Relaxed surfaces of Ni6Ge2Si (P-62m)

Miller indices refer to the conventional cell with roughly a = 6.3 Å, c = 3.0 Å. A slab's termination, or an adsorbate's site, needn't be the most stable one. Unless it was free, the lattice is the bulk crystal's, which may come from another functional.

A (10-11) slab (16 Ge, 48 Ni and 8 Si atoms), relaxed in r2SCAN:
72
Lattice="6.1646 0 0 0 12.4035 0 0 0 24.8472" pbc="T T F"
Ni 1.734 0.435 7.342
Ni 1.142 2.87 7.636
Ni 4.244 9.022 7.652
Ge 3.04 11.013 7.817
Ge 6.12 4.902 7.886
Si 5.991 1.078 8.121
Ni 2.191 5.176 8.056
Ni 5.296 11.4 8.064
Si 3.106 7.154 8.177
Ni 3.761 0.953 8.468
Ni 0.699 7.124 8.461
Ge 0.058 9.403 8.749
Ge 3.124 3.213 8.771
Ni 5.357 2.982 9.148
Ni 2.289 9.086 9.09
Ni 4.325 5.35 9.289
Ni 1.241 11.46 9.393
Ni 1.561 1.579 9.676
Ni 4.675 7.834 9.752
Ni 1.233 4.129 10.107
Ni 4.244 10.377 10.061
Ni 5.407 0.387 10.286
Ni 2.332 6.565 10.295
Ge 3.1 0.072 10.613
Ge 0.021 6.269 10.593
Si 0.022 2.319 11.121
Ni 3.786 2.358 11.095
Si 3.055 8.523 11.12
Ni 0.72 8.562 11.08
Ge 3.101 4.727 11.495
Ge 0.004 10.927 11.46
Ni 5.375 4.354 11.625
Ni 2.283 10.562 11.665
Ni 1.201 0.608 12.127
Ni 4.266 6.804 12.133
Ni 4.681 9.4 12.383
Ni 1.599 3.226 12.464
Ni 1.184 5.822 12.714
Ni 4.284 12.018 12.72
Ni 5.366 2.064 13.182
Ni 2.292 8.272 13.222
Ge 3.086 1.699 13.387
Ge 0.019 7.899 13.353
Si 6.138 4.103 13.727
Si 3.104 10.307 13.726
Ni 3.803 4.064 13.767
Ni 0.704 10.268 13.753
Ge 0.018 0.151 14.235
Ge 3.103 6.357 14.255
Ni 5.415 6.061 14.553
Ni 2.325 12.239 14.561
Ni 4.315 8.497 14.74
Ni 1.162 2.249 14.787
Ni 1.592 4.792 15.095
Ni 4.643 11.047 15.171
Ni 4.324 1.166 15.455
Ni 1.242 7.276 15.558
Ni 2.274 9.644 15.7
Ni 5.372 3.54 15.757
Ge 3.14 3.223 16.098
Ge 0.042 9.413 16.076
Ni 3.782 5.502 16.386
Ni 0.679 11.673 16.379
Si 0.024 5.472 16.671
Si 2.909 11.548 16.726
Ni 2.214 1.226 16.783
Ni 5.273 7.45 16.791
Ge 6.123 1.613 17.03
Ge 3.037 7.724 16.961
Ni 1.162 3.604 17.195
Ni 4.224 9.756 17.212
Ni 4.817 12.191 17.505
